Relaxed structures: Fd-3m Bi2Ir2O7(111) on P63/mmc Zn(0001)

1 cell of Bi2Ir2O7(111) on 7 of Zn(0001), with [01-1] along [5-4-10]; the film is strained by −4.6% and −4.6% in the plane and +4.1% along its normal. The learned potential PET-MAD placed the film on the substrate, for up to three pairs of terminations. DFT then relaxed up to 6 Å on each side of the interface, with the rest of the substrate held and the rest of the film rigid, and the same atoms of each slab alone.

The interface (8 Bi, 8 Ir, 28 O and 35 Zn atoms), relaxed in r2SCAN+rVV10:
79
Lattice="-1.3139 6.8271 0 -5.2555 -4.5514 0 0 0 35.84" pbc="T T F"
Zn -5.263 -1.517 6.55
Zn -2.636 -1.517 6.55
Zn -3.95 0.759 6.55
Zn -1.322 0.759 6.55
Zn -5.263 3.034 6.55
Zn -2.636 3.034 6.55
Zn -1.322 5.31 6.55
Zn -5.261 -3.035 8.928
Zn -3.947 -0.759 8.928
Zn -1.319 -0.759 8.928
Zn -5.261 1.516 8.928
Zn -2.633 1.516 8.928
Zn -3.947 3.792 8.928
Zn -1.319 3.792 8.928
Zn -5.255 -1.517 11.224
Zn -2.628 -1.517 11.224
Zn -3.942 0.759 11.224
Zn -1.314 0.759 11.224
Zn -5.255 3.034 11.224
Zn -2.628 3.034 11.224
Zn -1.314 5.31 11.224
Zn -5.242 1.551 13.449
Zn -5.212 -3.056 13.489
Zn -3.892 -0.781 13.497
Zn -2.675 1.608 13.528
Zn -1.334 3.791 13.477
Zn -1.336 -0.801 13.575
Zn -3.978 3.788 14.28
Zn -5.2 -1.51 15.666
Zn -1.296 0.835 15.652
Zn -3.813 0.744 15.821
Zn -1.396 5.235 15.759
Zn -2.505 -1.348 16.493
Zn -2.472 3.029 16.483
Zn -4.008 -3.447 16.614
O -5.267 1.47 16.896
O -2.032 -1.077 18.445
O -2.702 2.696 18.442
O -4.41 -3.113 18.541
Bi -3.337 0.636 19.41
Bi -1.223 6.268 19.378
Bi -0.589 3.018 19.457
Ir -3.91 4.045 19.474
O -1.299 1.019 20.111
O -3.679 -1.529 20.522
O -4.424 2.459 20.512
O -2.275 4.329 20.518
O -5.774 -1.362 21.848
O -3.548 0.565 21.843
O -6.335 1.534 21.841
Ir -3.898 -1.278 22.486
Bi -1.275 0.993 22.52
Ir -4.559 2.146 22.482
Ir -1.945 4.415 22.485
O -4.256 -3.111 23.086
O -2.037 -1.188 23.092
O -2.795 2.754 23.083
O -4.137 -1.003 24.487
O -4.68 1.808 24.487
O -1.587 4.49 24.487
O -1.28 1 24.842
Bi -4.512 -3.16 25.615
Bi -1.954 -0.948 25.618
Ir -5.22 0.244 25.591
Bi -2.631 2.558 25.611
O -5.774 -1.353 26.629
O -3.561 0.565 26.633
O -6.328 1.524 26.632
O -3.907 4.035 26.848
O -4.848 -3.221 28.095
O -1.844 -0.62 28.093
O -2.409 2.307 28.101
Ir -3.317 0.613 28.595
Ir -0.602 2.967 28.593
Ir -1.24 6.266 28.594
Bi -3.91 4.033 28.953
O -4.158 -0.984 29.305
O -4.691 1.785 29.307
O -1.563 4.492 29.311

The strained slab of Fd-3m Bi2Ir2O7(111) alone (8 Bi, 8 Ir and 28 O atoms), relaxed in r2SCAN+rVV10:
44
Lattice="-1.3139 6.8271 0 -5.2555 -4.5514 0 0 0 25.6" pbc="T T F"
O -5.21 0.247 7.331
O -4.264 -3.099 7.506
O -2.018 -1.158 7.505
O -2.768 2.755 7.506
Bi -3.265 0.627 8.337
Bi -0.6 2.938 8.348
Bi -1.248 6.301 8.336
Ir -3.894 4.048 8.489
O -1.268 1.009 9.333
O -3.669 -1.518 9.534
O -4.44 2.472 9.533
O -2.258 4.365 9.533
O -5.762 -1.341 10.932
O -3.549 0.574 10.927
O -6.314 1.533 10.926
Ir -3.897 -1.257 11.498
Bi -1.267 1.011 11.48
Ir -4.552 2.149 11.498
Ir -1.918 4.43 11.498
O -4.24 -3.096 12.067
O -2.027 -1.181 12.066
O -2.785 2.773 12.069
O -4.123 -0.99 13.499
O -4.666 1.821 13.499
O -1.574 4.503 13.499
O -1.266 1.013 13.854
Bi -4.498 -3.147 14.627
Bi -1.94 -0.935 14.63
Ir -5.206 0.257 14.603
Bi -2.617 2.571 14.623
O -5.761 -1.34 15.641
O -3.547 0.578 15.645
O -6.314 1.537 15.644
O -3.893 4.048 15.86
O -4.834 -3.208 17.106
O -1.83 -0.607 17.104
O -2.396 2.32 17.113
Ir -3.304 0.626 17.607
Ir -0.589 2.981 17.605
Ir -1.226 6.279 17.606
Bi -3.896 4.046 17.964
O -4.144 -0.971 18.316
O -4.677 1.798 18.318
O -1.549 4.505 18.322

The interface (8 Bi, 8 Ir, 28 O and 35 Zn atoms), relaxed in r2SCAN+rVV10:
79
Lattice="-1.3139 6.8271 0 -5.2555 -4.5514 0 0 0 35.84" pbc="T T F"
Zn -5.263 -1.517 6.555
Zn -2.636 -1.517 6.555
Zn -3.95 0.759 6.555
Zn -1.322 0.759 6.555
Zn -5.263 3.034 6.555
Zn -2.636 3.034 6.555
Zn -1.322 5.31 6.555
Zn -5.261 -3.035 8.933
Zn -3.947 -0.759 8.933
Zn -1.319 -0.759 8.933
Zn -5.261 1.516 8.933
Zn -2.633 1.516 8.933
Zn -3.947 3.792 8.933
Zn -1.319 3.792 8.933
Zn -5.255 -1.517 11.229
Zn -2.628 -1.517 11.229
Zn -3.942 0.759 11.229
Zn -1.314 0.759 11.229
Zn -5.255 3.034 11.229
Zn -2.628 3.034 11.229
Zn -1.314 5.31 11.229
Zn -5.17 -3.034 13.407
Zn -1.356 -0.805 13.488
Zn -3.942 -0.733 13.507
Zn -1.351 3.811 13.511
Zn -5.22 1.578 13.61
Zn -2.672 1.578 13.597
Zn -3.9 3.894 14.471
Zn -1.155 0.701 15.533
Zn -5.305 -1.587 15.621
Zn -1.786 5.034 15.949
Zn -2.889 -0.929 16.317
Zn -3.038 2.145 16.271
Zn -5.394 2.938 16.358
Zn -4.934 0.356 17.189
O -2.599 2.829 18.129
O -4.062 -3.035 18.221
O -1.874 -1.146 18.162
Bi -1.08 1.078 18.675
Ir -4.367 2.196 18.845
Ir -1.728 4.494 18.758
Ir -3.718 -1.193 18.867
O -5.603 -1.288 19.457
O -3.333 0.636 19.491
O -6.153 1.593 19.458
O -1.082 1.074 20.801
O -3.532 -1.472 20.94
O -4.284 2.53 20.93
O -2.129 4.407 20.911
Bi -5.729 -1.591 21.905
Bi -3.051 0.699 21.938
Bi -6.379 1.828 21.895
Ir -3.751 4.103 21.977
O -5.031 0.316 22.78
O -4.062 -3.042 23.047
O -1.894 -1.169 23.049
O -2.676 2.856 23.052
O -2.771 0.746 24.472
O -0.575 2.653 24.48
O -1.337 6.62 24.478
Ir -4.407 -3.108 25.037
Ir -1.781 -0.836 25.037
Ir -2.439 2.583 25.039
Bi -5.065 0.306 25.124
O -3.536 -1.462 25.598
O -4.301 2.514 25.6
O -2.102 4.416 25.597
O -4.758 -3.174 27
O -1.667 -0.493 26.998
O -2.201 2.312 26.998
O -5.071 0.305 27.303
Ir -1.124 1.065 28.072
Bi -3.72 -1.248 28.23
Bi -4.396 2.246 28.236
Bi -1.833 4.466 28.229
O -2.81 0.738 29.046
O -0.562 2.683 29.048
O -1.316 6.592 29.045
O -3.758 4.1 29.325

The strained slab of Fd-3m Bi2Ir2O7(111) alone (8 Bi, 8 Ir and 28 O atoms), relaxed in r2SCAN+rVV10:
44
Lattice="-1.3139 6.8271 0 -5.2555 -4.5514 0 0 0 25.6" pbc="T T F"
O -4.028 -3.022 7.306
O -1.88 -1.157 7.3
O -2.662 2.877 7.305
Bi -1.105 1.085 7.644
Ir -3.701 -1.226 7.98
Ir -4.375 2.264 7.986
Ir -1.807 4.489 7.98
O -5.605 -1.29 8.53
O -3.364 0.649 8.527
O -6.168 1.619 8.527
O -1.104 1.081 9.746
O -3.534 -1.426 9.943
O -4.291 2.505 9.946
O -2.062 4.436 9.943
Bi -5.718 -1.614 10.948
Bi -3.032 0.709 10.955
Bi -6.39 1.872 10.953
Ir -3.734 4.113 10.959
O -5.045 0.326 11.75
O -4.032 -3.024 12.054
O -1.881 -1.165 12.055
O -2.66 2.872 12.054
O -2.753 0.759 13.486
O -0.557 2.666 13.494
O -1.319 6.633 13.491
Ir -4.389 -3.095 14.051
Ir -1.763 -0.823 14.05
Bi -5.048 0.319 14.138
Ir -2.421 2.596 14.053
O -3.518 -1.449 14.611
O -4.284 2.527 14.614
O -2.084 4.429 14.611
O -4.74 -3.161 16.014
O -1.649 -0.48 16.012
O -2.184 2.325 16.012
O -5.054 0.318 16.317
Ir -1.106 1.078 17.086
Bi -3.702 -1.235 17.244
Bi -4.378 2.259 17.25
Bi -1.816 4.479 17.243
O -2.792 0.751 18.06
O -0.544 2.696 18.062
O -1.299 6.605 18.059
O -3.74 4.113 18.339
